Relaxed structures from a DFT study of interstitial H near the interface of SiO2 on the polar faces of Al0.25Ga0.75N

They can include metastable forms and reference structures, such as a clean host or a free molecule. Learned potentials proposed many of the starting structures, and made any amorphous part.

A periodic cell (Al20Ga59H7N75O73Si33, charge -1), relaxed in r2SCAN:
267
Lattice="11.4786 0 0 -0.4415 11.4701 0 0.8757 -0.6175 24.9292" pbc="T T T"
N 2.293 8.835 0.443
N 8.496 7.169 0.482
N 4.617 11.055 0.552
N 9.396 4.142 0.687
N 6.239 4.907 0.718
N 3.292 5.705 0.73
N 0.159 6.434 0.715
N 5.42 7.935 0.682
N 1.844 0.403 0.83
N 7.217 1.898 0.837
N 10.751 9.555 0.835
N 7.798 10.305 0.807
N 10.357 1.127 0.924
N 4.127 2.693 0.922
N 1.035 3.385 0.858
Ga 10.292 7.705 1.236
Ga 4.095 9.309 1.24
Ga 6.798 0.069 1.315
Ga 3.72 0.841 1.267
Ga 8.027 5.4 1.256
Ga 1.923 7.025 1.279
Ga 7.22 8.509 1.306
Al 1.045 10.058 1.284
Ga 8.987 2.379 1.433
Ga 11.149 4.684 1.352
Al 5.018 6.175 1.38
Al 9.482 10.846 1.435
Al 0.579 1.648 1.46
Ga 5.905 3.176 1.47
Ga 2.794 3.956 1.463
N 6.83 0.025 3.229
N 3.637 0.826 3.199
N 8.049 5.456 3.241
N 10.281 7.715 3.215
N 4.112 9.254 3.231
N 1.092 9.965 3.197
N 0.597 1.642 3.323
N 5.927 3.291 3.349
N 11.168 4.677 3.296
N 5.006 6.241 3.278
N 1.979 7.008 3.264
N 7.169 8.466 3.254
N 9.457 10.784 3.307
N 8.927 2.388 3.37
N 2.83 3.973 3.388
Ga 1.924 0.32 3.86
Ga 10.294 1.128 3.933
Ga 1.05 3.425 3.95
Ga 9.379 4.185 3.927
Al 6.326 5.003 3.91
Al 3.272 5.731 3.912
Ga 0.169 6.472 3.874
Ga 8.523 7.217 3.893
Al 5.418 8.012 3.863
Al 2.399 8.768 3.88
Ga 10.786 9.494 3.863
Ga 7.673 10.258 3.9
Ga 4.598 11.146 3.948
Ga 7.082 1.838 4.003
Ga 4.215 2.561 3.982
H 5.438 1.352 4.595
N 1.949 0.341 5.819
N 6.331 4.973 5.818
N 3.233 5.765 5.822
N 5.42 8.018 5.785
N 2.402 8.733 5.817
N 10.779 9.512 5.817
N 10.332 1.111 5.874
N 4.087 2.684 5.947
N 0.99 3.447 5.887
N 9.449 4.222 5.88
N 0.188 6.451 5.856
N 8.527 7.247 5.853
N 7.625 10.311 5.871
N 4.594 10.962 5.947
N 7.244 1.853 5.965
Al 1.927 6.985 6.422
Ga 1.065 10.035 6.447
Ga 9.431 10.783 6.444
Al 6.763 0.094 6.488
Ga 3.719 0.843 6.478
Ga 0.629 1.621 6.466
Ga 9.005 2.405 6.472
Ga 5.903 3.178 6.492
Ga 2.77 3.974 6.469
Al 11.184 4.699 6.454
Ga 8.082 5.461 6.516
Ga 5.016 6.24 6.5
Ga 10.307 7.743 6.456
Ga 7.176 8.51 6.492
Al 4.14 9.232 6.464
N 11.187 4.67 8.347
N 1.931 6.961 8.333
N 6.77 0.103 8.395
N 0.658 1.578 8.421
N 8.998 2.389 8.401
N 2.806 3.928 8.416
N 10.282 7.769 8.411
N 4.18 9.214 8.388
N 1.072 10.093 8.425
N 9.443 10.768 8.39
N 3.677 0.883 8.45
N 5.874 3.229 8.46
N 8.041 5.443 8.479
N 5.067 6.242 8.509
N 7.138 8.479 8.469
Al 4.12 2.679 8.936
Ga 0.122 6.462 8.944
Ga 2.382 8.757 8.921
Al 1.962 0.368 9.041
Ga 10.321 1.102 8.976
Ga 7.22 1.909 9.02
Ga 1.034 3.392 9.042
Ga 9.424 4.169 9.029
Ga 3.28 5.687 9.039
Ga 7.663 10.28 9.002
Ga 4.567 11.034 9.018
Al 6.327 4.948 9.139
Ga 8.519 7.239 9.104
Ga 10.782 9.535 9.064
Al 5.429 8.001 9.158
N 4.092 2.724 10.784
N 10.31 1.116 10.888
N 9.441 4.104 10.946
N 0.159 6.487 10.873
N 2.364 8.686 10.864
N 7.698 10.286 10.927
N 1.99 0.384 10.999
N 7.265 1.911 10.98
N 0.998 3.306 10.994
N 3.211 5.722 11.036
N 4.539 11.017 11.022
N 6.324 4.93 11.108
N 8.542 7.24 11.052
N 10.829 9.572 11.073
Al 1.881 6.951 11.189
N 5.351 8.075 11.159
Ga 6.798 0.112 11.523
Ga 3.803 0.99 11.476
Ga 11.207 4.671 11.527
Ga 9.439 10.827 11.521
Al 0.557 1.539 11.567
Al 9.028 2.366 11.561
Ga 5.83 3.077 11.578
Ga 1.176 10.047 11.558
Ga 2.757 3.887 11.66
Ga 8.169 5.406 11.671
Ga 10.336 7.737 11.742
Ga 7.226 8.537 11.692
Al 3.95 9.332 11.664
Ga 4.984 6.211 11.807
O 5.104 1.987 13.041
O 2.703 9.738 13.118
O 11.727 0.962 13.192
H 2.807 3.778 13.18
O 6.955 -0.072 13.297
O 9.316 2.131 13.258
O 11.406 5.137 13.27
H 10.545 7.855 13.256
O 8.708 5.266 13.391
O 7.541 8.909 13.464
O 5.004 6.037 13.639
O 9.101 11.035 13.756
Si 10.306 1.08 13.964
Si 7.519 10.406 14.043
Si 10.1 5.239 14.194
Si 5.232 2.274 14.646
O 3.292 7.696 14.648
Si 3.025 9.28 14.688
O 6.406 3.419 14.783
O 4.411 10.048 14.931
Si 4.158 6.355 14.972
O 3.756 2.712 15.152
O 10.171 4.004 15.233
O 10.119 6.551 15.185
O 3.013 5.228 15.253
O 10.636 1.458 15.502
O 5.639 1.022 15.574
O 6.944 10.473 15.569
O 1.173 3.231 15.688
Si 2.709 3.742 15.822
O 1.895 9.551 15.817
O 7.774 5.586 15.906
Si 5.401 10.92 15.865
Si 11.084 2.951 16.015
Si 7.144 4.071 16.078
O 5.065 6.579 16.341
Si 8.968 6.667 16.295
O 8.649 8.264 16.525
O 10.927 9.666 16.65
O 8.156 3.002 16.752
O 5.947 4.266 17.16
Si 0.977 9.397 17.161
O 2.998 3.773 17.392
Si 9.48 9.395 17.356
O 4.923 10.567 17.36
O 10.646 3.061 17.585
O 8.616 10.743 17.641
Si 5.605 5.764 17.672
O 9.487 6.18 17.753
O 1.074 7.935 17.903
Si 9.091 2.964 18.088
O 1.454 10.537 18.231
O 6.934 6.282 18.497
Si 3.141 4.609 18.745
O 4.399 5.637 18.73
Si 5.386 -0.452 18.913
O 8.908 1.586 18.891
O 1.835 5.542 18.947
Si 8.446 5.782 18.932
O 9.885 8.906 18.851
Si 8.485 0.038 18.978
O 4.489 0.894 19.095
O 8.598 4.168 19.072
O 6.91 -0.049 19.189
Si 1.388 7.064 19.266
Si 1.699 -0.372 19.757
O 3.395 3.437 19.814
O 4.46 9.73 19.789
O 2.108 1.179 19.956
O 2.614 7.815 19.997
Si 3.593 1.855 20.071
Si 9.972 9.834 20.19
O 11.198 10.876 20.16
O 8.914 6.505 20.291
O 11.586 6.869 20.26
O 8.668 10.769 20.28
Si 3.28 9.103 20.72
O 2.155 10.264 20.805
Si 10.207 7.115 21.065
O 10.091 8.711 21.322
O 4.36 1.886 21.483
O 5.784 -0.274 22.076
O 3.65 8.639 22.233
Si 5.254 1.146 22.588
O 10.116 6.44 22.561
O 6.159 8.615 23.126
O 5.342 4.167 23.23
O 1.561 7.298 23.233
O 6.458 1.93 23.341
O 11.485 4.267 23.289
O 2.755 4.691 23.345
O 10.198 1.912 23.362
O 8.787 4.099 23.366
O 7.402 6.244 23.391
O 1.534 0.868 23.453
O 4.684 6.592 23.543
O 8.751 8.314 23.53
Ga 6.02 10.35 23.516
O 7.768 10.882 23.533
Si 2.701 8.37 23.551
O 2.006 9.854 23.63
O 10.345 10.347 23.58
O 4.114 0.65 23.71
Ga 7.022 3.72 23.719
Ga 1.195 5.561 23.697
Si 8.961 6.729 23.674
Si 10.21 3.45 23.8
Si 6.152 7.228 23.838
Ga 11.274 0.59 23.881
Si 4.205 5.06 23.861
Si 2.697 -0.063 24.007
Si 8.879 9.84 23.973
H 8.072 1.26 24.741
H 11.572 9.029 24.743
H 5.073 2.143 24.84
H 1.952 2.766 24.762

A periodic cell (Al20Ga59H7N75O73Si33, charge -1), relaxed in r2SCAN:
267
Lattice="11.4786 0 0 -0.4415 11.4701 0 0.8757 -0.6175 24.9292" pbc="T T T"
N 2.271 8.835 0.418
N 8.511 7.161 0.462
N 4.624 11.062 0.556
N 9.412 4.154 0.687
N 3.303 5.722 0.734
N 0.162 6.443 0.71
N 5.427 7.938 0.655
N 7.233 1.93 0.835
N 6.24 4.907 0.754
N 7.787 10.33 0.81
N 1.888 0.408 0.871
N 10.374 1.121 0.94
N 1.042 3.389 0.865
N 10.742 9.569 0.85
N 4.138 2.686 0.966
Ga 10.294 7.711 1.238
Ga 4.077 9.295 1.184
Ga 6.798 0.106 1.315
Ga 3.76 0.832 1.346
Ga 8.036 5.406 1.26
Ga 1.921 7.031 1.278
Ga 7.235 8.508 1.272
Al 1.042 10.062 1.295
Ga 9.016 2.391 1.414
Ga 2.798 3.974 1.446
Ga 11.161 4.696 1.351
Al 5.028 6.203 1.404
Al 0.598 1.646 1.473
Ga 5.914 3.179 1.509
Al 9.464 10.848 1.469
N 4.014 9.205 3.127
N 6.794 0.173 3.236
N 8.046 5.433 3.248
N 10.294 7.713 3.217
N 7.229 8.429 3.18
N 1.073 9.985 3.209
N 3.754 0.827 3.311
N 0.631 1.636 3.335
N 11.178 4.685 3.295
N 5.021 6.269 3.301
N 1.964 6.999 3.264
N 9.407 10.786 3.334
N 8.991 2.412 3.356
N 5.909 3.233 3.42
N 2.822 4 3.377
Ga 1.97 0.321 3.886
Ga 10.317 1.106 3.937
Ga 9.4 4.207 3.932
Al 6.314 5.009 3.928
Al 3.287 5.765 3.916
Ga 0.171 6.476 3.882
Ga 8.532 7.21 3.877
Al 5.456 8.136 3.903
Al 2.361 8.756 3.864
Ga 10.755 9.507 3.87
Ga 7.55 10.245 3.937
Ga 4.656 10.933 3.94
Ga 7.215 1.897 3.958
Ga 4.134 2.636 3.953
Ga 1.042 3.431 3.953
H 5.844 9.715 4.508
N 1.932 0.344 5.838
N 6.328 4.964 5.832
N 3.228 5.751 5.825
N 8.521 7.248 5.847
N 2.409 8.739 5.809
N 10.778 9.512 5.825
N 10.32 1.116 5.878
N 7.192 1.837 5.906
N 4.112 2.656 5.9
N 0.994 3.445 5.888
N 9.444 4.216 5.885
N 0.187 6.451 5.864
N 5.399 7.972 5.854
N 7.647 10.319 5.923
N 4.569 11.037 5.948
Al 1.932 6.986 6.423
Al 6.76 0.085 6.495
Ga 3.69 0.851 6.495
Ga 0.613 1.624 6.473
Ga 8.978 2.397 6.458
Ga 5.9 3.181 6.49
Ga 2.78 3.961 6.458
Al 11.184 4.698 6.459
Ga 8.078 5.467 6.518
Ga 5.007 6.224 6.527
Ga 10.299 7.744 6.457
Ga 7.164 8.509 6.501
Al 4.151 9.257 6.464
Ga 1.062 10.03 6.451
Ga 9.437 10.783 6.459
N 11.184 4.668 8.349
N 1.931 6.962 8.336
N 6.763 0.111 8.401
N 0.648 1.58 8.426
N 8.977 2.387 8.386
N 2.809 3.92 8.404
N 10.277 7.77 8.414
N 4.178 9.23 8.39
N 1.07 10.094 8.429
N 9.447 10.771 8.408
N 3.664 0.895 8.464
N 5.867 3.225 8.457
N 8.036 5.444 8.482
N 5.059 6.233 8.535
N 7.137 8.479 8.483
Ga 0.119 6.465 8.942
Ga 2.382 8.761 8.922
Ga 10.31 1.107 8.979
Ga 7.209 1.91 9.032
Al 4.117 2.68 8.952
Ga 1.034 3.391 9.042
Ga 9.417 4.167 9.024
Ga 3.273 5.682 9.044
Ga 7.66 10.281 9.003
Ga 4.559 11.046 9.024
Al 1.951 0.37 9.05
Al 6.323 4.946 9.147
Ga 8.515 7.241 9.111
Ga 10.782 9.535 9.072
Al 5.424 8.003 9.156
N 4.088 2.731 10.796
N 10.302 1.124 10.891
N 9.436 4.103 10.942
N 0.153 6.489 10.873
N 2.36 8.687 10.866
N 7.693 10.29 10.931
N 1.983 0.387 11.007
N 7.258 1.916 10.988
N 0.995 3.309 10.994
N 3.201 5.721 11.04
N 4.533 11.023 11.028
N 6.32 4.93 11.116
N 8.539 7.243 11.06
N 10.828 9.575 11.082
Al 1.874 6.953 11.188
N 5.345 8.078 11.162
Ga 6.794 0.114 11.53
Ga 3.796 0.995 11.487
Ga 11.202 4.673 11.523
Ga 9.435 10.831 11.519
Al 0.55 1.542 11.571
Al 9.021 2.37 11.569
Ga 5.824 3.081 11.592
Ga 1.175 10.049 11.57
Ga 2.748 3.891 11.67
Ga 8.165 5.408 11.671
Ga 10.333 7.74 11.747
Ga 7.221 8.54 11.696
Al 3.946 9.336 11.662
Ga 4.977 6.215 11.806
O 5.092 1.987 13.048
O 2.687 9.748 13.117
O 11.717 0.965 13.195
H 2.792 3.778 13.19
O 6.95 -0.064 13.304
O 9.308 2.134 13.266
O 11.4 5.135 13.267
H 10.548 7.853 13.261
O 8.702 5.258 13.391
O 7.532 8.914 13.469
O 4.989 6.041 13.64
O 9.093 11.039 13.771
Si 10.297 1.082 13.972
Si 7.511 10.411 14.052
Si 10.095 5.24 14.193
O 3.28 7.706 14.646
Si 5.224 2.28 14.652
Si 3.014 9.29 14.686
O 6.398 3.425 14.779
O 4.4 10.06 14.923
Si 4.146 6.365 14.972
O 3.748 2.721 15.156
O 10.167 4.01 15.237
O 10.111 6.557 15.178
O 3.002 5.238 15.26
O 10.632 1.464 15.509
O 5.632 1.03 15.583
O 6.929 10.475 15.576
O 1.166 3.237 15.694
Si 2.701 3.75 15.828
O 1.89 9.566 15.818
O 7.763 5.598 15.899
Si 5.386 10.926 15.867
Si 11.078 2.957 16.02
Si 7.136 4.082 16.073
O 5.053 6.592 16.34
Si 8.961 6.676 16.289
O 8.646 8.274 16.521
O 10.923 9.675 16.644
O 8.148 3.015 16.748
O 5.937 4.278 17.153
Si 0.971 9.41 17.161
O 2.993 3.778 17.398
Si 9.477 9.405 17.351
O 4.895 10.572 17.359
O 10.636 3.068 17.589
O 8.614 10.755 17.634
Si 5.595 5.775 17.669
O 9.478 6.186 17.745
O 1.075 7.946 17.899
Si 9.079 2.974 18.086
O 1.442 10.551 18.233
O 6.926 6.294 18.49
Si 3.136 4.616 18.749
O 4.393 5.644 18.731
O 9.884 8.92 18.847
Si 5.374 -0.447 18.913
O 8.891 1.596 18.887
O 1.83 5.55 18.948
Si 8.436 5.793 18.925
Si 8.476 0.046 18.969
O 4.485 0.903 19.105
O 8.586 4.179 19.07
O 6.901 -0.051 19.174
Si 1.385 7.074 19.261
Si 1.689 -0.36 19.761
O 3.391 3.446 19.82
O 4.451 9.738 19.795
O 2.106 1.188 19.968
O 2.611 7.821 19.998
Si 3.591 1.865 20.082
O 11.578 6.885 20.247
Si 9.963 9.848 20.188
O 11.188 10.892 20.166
O 8.906 6.52 20.28
O 8.658 10.779 20.273
Si 3.269 9.11 20.722
O 2.141 10.268 20.806
Si 10.199 7.128 21.052
O 10.078 8.723 21.318
O 4.361 1.9 21.493
O 5.78 -0.261 22.077
O 3.63 8.652 22.24
O 10.115 6.446 22.544
Si 5.259 1.16 22.596
O 6.162 8.625 23.115
O 1.527 7.319 23.218
O 5.342 4.159 23.252
O 11.485 4.28 23.279
O 6.468 1.932 23.354
O 10.219 1.914 23.378
O 8.787 4.091 23.381
O 2.758 4.713 23.353
O 7.413 6.248 23.372
O 8.213 -0.576 23.524
O 1.556 0.893 23.513
O 4.696 6.594 23.521
O 8.759 8.322 23.546
Si 2.67 8.387 23.549
Ga 6.024 10.361 23.513
O 2 9.882 23.648
O 10.349 10.355 23.575
O 4.131 0.673 23.728
Ga 7.022 3.718 23.744
Ga 1.191 5.578 23.69
Si 8.971 6.733 23.664
Si 10.219 3.457 23.802
Si 6.162 7.232 23.818
Ga 11.291 0.587 23.895
Si 4.211 5.073 23.864
Si 2.727 -0.046 24.044
Si 8.881 9.856 23.976
H 8.078 1.311 24.739
H 1.948 2.756 24.769
H 11.553 9.052 24.76
H 5.093 2.103 24.881

A periodic cell (Al20Ga59H7N75O73Si33, charge -1), relaxed in r2SCAN:
267
Lattice="11.4786 0 0 -0.4415 11.4701 0 0.8757 -0.6175 24.9292" pbc="T T T"
N 2.284 8.833 0.445
N 8.486 7.174 0.466
N 4.629 11.053 0.6
N 9.395 4.16 0.678
N 3.29 5.703 0.711
N 0.17 6.424 0.679
N 5.392 7.916 0.661
N 1.036 3.386 0.848
N 6.244 4.884 0.755
N 10.748 9.562 0.815
N 7.783 10.32 0.814
N 1.872 0.4 0.866
N 10.375 1.152 0.898
N 7.223 1.885 0.881
N 4.136 2.684 0.966
Ga 10.3 7.701 1.203
Ga 4.082 9.289 1.223
Ga 3.742 0.833 1.325
Ga 11.151 4.691 1.342
Ga 8.033 5.422 1.283
Ga 1.916 7.02 1.269
Ga 7.195 8.509 1.281
Al 1.032 10.052 1.311
Ga 6.804 0.061 1.395
Ga 9.011 2.395 1.411
Ga 2.787 3.964 1.434
Al 5.014 6.164 1.377
Al 9.487 10.87 1.405
Al 0.591 1.651 1.461
Ga 5.916 3.159 1.516
N 10.326 7.669 3.143
N 7.061 8.458 3.18
N 4.074 9.223 3.224
N 1.067 9.972 3.218
N 9.468 10.882 3.249
N 6.804 0.052 3.336
N 3.726 0.842 3.297
N 0.638 1.649 3.323
N 11.172 4.673 3.287
N 8.039 5.491 3.263
N 4.99 6.199 3.278
N 1.98 7.002 3.256
N 8.97 2.428 3.354
N 5.917 3.2 3.427
N 2.809 3.989 3.368
Al 5.393 7.978 3.849
Ga 1.937 0.306 3.88
Ga 10.326 1.147 3.923
Ga 4.125 2.644 3.949
Ga 9.377 4.238 3.929
Al 6.331 4.984 3.926
Al 3.259 5.739 3.913
Ga 0.168 6.47 3.859
Ga 8.531 7.348 3.927
Al 2.353 8.76 3.885
Ga 10.666 9.475 3.889
Ga 4.59 11.007 3.922
Ga 7.217 1.849 3.975
Ga 1.032 3.43 3.951
Ga 7.752 10.174 3.961
H 8.939 8.986 4.544
N 1.934 0.343 5.833
N 6.312 4.965 5.828
N 3.225 5.754 5.821
N 5.411 8.024 5.777
N 2.404 8.733 5.82
N 10.313 1.106 5.869
N 7.181 1.843 5.919
N 4.106 2.647 5.894
N 0.988 3.443 5.887
N 9.437 4.202 5.884
N 0.177 6.449 5.85
N 8.501 7.187 5.917
N 10.802 9.52 5.859
N 7.585 10.336 5.949
N 4.585 11.008 5.899
Al 1.916 6.982 6.421
Al 6.744 0.099 6.505
Ga 3.69 0.84 6.479
Ga 0.607 1.618 6.471
Ga 8.977 2.389 6.458
Ga 5.888 3.186 6.491
Ga 2.774 3.957 6.458
Al 11.174 4.697 6.453
Ga 8.067 5.435 6.541
Ga 5.008 6.249 6.5
Ga 10.283 7.744 6.458
Ga 7.181 8.504 6.502
Al 4.141 9.251 6.451
Ga 1.065 10.033 6.464
Ga 9.419 10.768 6.454
N 11.177 4.665 8.347
N 1.923 6.958 8.333
N 6.744 0.116 8.409
N 3.664 0.886 8.446
N 0.643 1.577 8.424
N 8.971 2.38 8.387
N 2.805 3.916 8.4
N 10.272 7.766 8.42
N 4.176 9.229 8.376
N 1.071 10.095 8.443
N 9.435 10.768 8.405
N 5.856 3.226 8.456
N 8.027 5.426 8.503
N 5.056 6.244 8.509
N 7.126 8.476 8.484
Al 4.111 2.674 8.948
Ga 0.11 6.461 8.944
Ga 2.38 8.757 8.92
Al 1.95 0.37 9.05
Ga 10.304 1.101 8.978
Ga 7.201 1.912 9.034
Ga 1.026 3.39 9.038
Ga 9.412 4.158 9.031
Ga 3.271 5.682 9.032
Ga 7.647 10.281 8.998
Ga 4.551 11.041 9.034
Al 6.311 4.946 9.146
Ga 8.508 7.233 9.106
Ga 10.775 9.532 9.066
Al 5.419 8.005 9.158
N 4.081 2.723 10.791
N 10.297 1.12 10.89
N 9.433 4.098 10.947
N 0.15 6.484 10.874
N 2.358 8.683 10.864
N 7.685 10.289 10.928
N 1.981 0.388 11.007
N 7.252 1.915 10.991
N 0.991 3.306 10.99
N 3.2 5.718 11.028
N 4.526 11.019 11.032
N 6.309 4.928 11.114
N 8.532 7.239 11.057
N 10.821 9.572 11.078
Al 1.872 6.949 11.183
N 5.338 8.076 11.161
Ga 6.789 0.112 11.53
Ga 3.793 0.993 11.5
Ga 11.198 4.67 11.525
Ga 9.429 10.827 11.516
Al 0.545 1.54 11.57
Al 9.016 2.366 11.571
Ga 5.816 3.079 11.588
Ga 1.168 10.046 11.558
Ga 2.745 3.889 11.661
Ga 8.159 5.404 11.668
Ga 10.327 7.737 11.744
Ga 7.216 8.538 11.693
Al 3.939 9.332 11.669
Ga 4.97 6.213 11.807
O 5.079 1.981 13.047
O 2.69 9.742 13.12
O 11.713 0.965 13.195
H 2.794 3.784 13.182
O 6.946 -0.065 13.304
O 9.302 2.129 13.267
O 11.395 5.129 13.27
H 10.54 7.85 13.258
O 8.696 5.256 13.389
O 7.525 8.912 13.466
O 4.983 6.034 13.64
O 9.09 11.034 13.769
Si 10.293 1.078 13.971
Si 7.507 10.408 14.05
Si 10.088 5.235 14.193
O 3.275 7.697 14.646
Si 5.215 2.274 14.652
Si 3.013 9.282 14.689
O 6.391 3.417 14.78
O 4.401 10.047 14.93
Si 4.142 6.358 14.974
O 3.741 2.716 15.159
O 10.159 4.005 15.236
O 10.105 6.552 15.179
O 3 5.231 15.266
O 10.627 1.459 15.508
O 5.624 1.022 15.58
O 6.929 10.474 15.575
O 1.16 3.235 15.694
Si 2.695 3.744 15.833
O 1.89 9.557 15.822
O 7.759 5.591 15.901
Si 5.385 10.92 15.869
Si 11.072 2.953 16.019
Si 7.13 4.075 16.074
O 5.052 6.587 16.34
Si 8.956 6.67 16.291
O 8.642 8.268 16.524
O 10.922 9.666 16.648
O 8.142 3.009 16.751
O 5.931 4.272 17.153
Si 0.97 9.4 17.165
O 2.983 3.77 17.404
Si 9.475 9.399 17.354
O 4.898 10.571 17.362
O 10.632 3.064 17.588
O 8.614 10.75 17.637
Si 5.592 5.77 17.669
O 9.474 6.181 17.747
O 1.071 7.938 17.906
Si 9.075 2.97 18.088
O 1.443 10.543 18.236
O 6.922 6.288 18.492
O 4.389 5.64 18.73
Si 3.133 4.609 18.754
Si 5.376 -0.45 18.916
O 8.89 1.592 18.889
Si 8.433 5.788 18.928
O 9.883 8.915 18.85
Si 8.478 0.041 18.973
O 1.828 5.543 18.959
O 4.49 0.9 19.113
O 8.582 4.174 19.072
O 6.904 -0.058 19.18
Si 1.381 7.067 19.27
Si 1.691 -0.365 19.763
O 3.398 3.441 19.826
O 4.452 9.732 19.794
O 2.106 1.185 19.965
O 2.607 7.818 20.003
Si 3.591 1.859 20.088
Si 9.965 9.844 20.19
O 11.191 10.887 20.169
O 8.903 6.517 20.283
O 11.576 6.877 20.259
O 8.661 10.777 20.276
Si 3.271 9.107 20.724
O 2.146 10.267 20.809
Si 10.194 7.125 21.06
O 10.081 8.721 21.321
O 4.351 1.888 21.505
O 5.777 -0.272 22.095
O 3.643 8.649 22.236
Si 5.251 1.149 22.607
O 10.099 6.452 22.555
O 6.136 8.632 23.149
O 5.357 4.169 23.234
O 1.56 7.3 23.223
O 11.475 4.278 23.262
O 2.76 4.676 23.317
O 6.454 1.922 23.374
O 10.202 1.925 23.354
O 8.775 4.1 23.364
O 7.39 6.256 23.378
O 8.203 -0.565 23.53
O 1.557 0.87 23.475
O 4.666 6.59 23.51
O 8.738 8.332 23.534
Ga 6.02 10.367 23.544
Si 2.696 8.373 23.553
O 2.012 9.862 23.647
O 10.334 10.364 23.589
O 4.129 0.656 23.744
Ga 7.025 3.706 23.745
Ga 1.203 5.554 23.672
Si 8.947 6.745 23.668
Si 10.205 3.465 23.79
Si 4.204 5.057 23.841
Si 6.131 7.227 23.824
Ga 11.286 0.606 23.865
Si 2.717 -0.063 24.037
Si 8.865 9.86 23.979
H 11.584 9.04 24.724
H 8.055 1.228 24.785
H 1.944 2.759 24.752
H 5.104 2.108 24.882
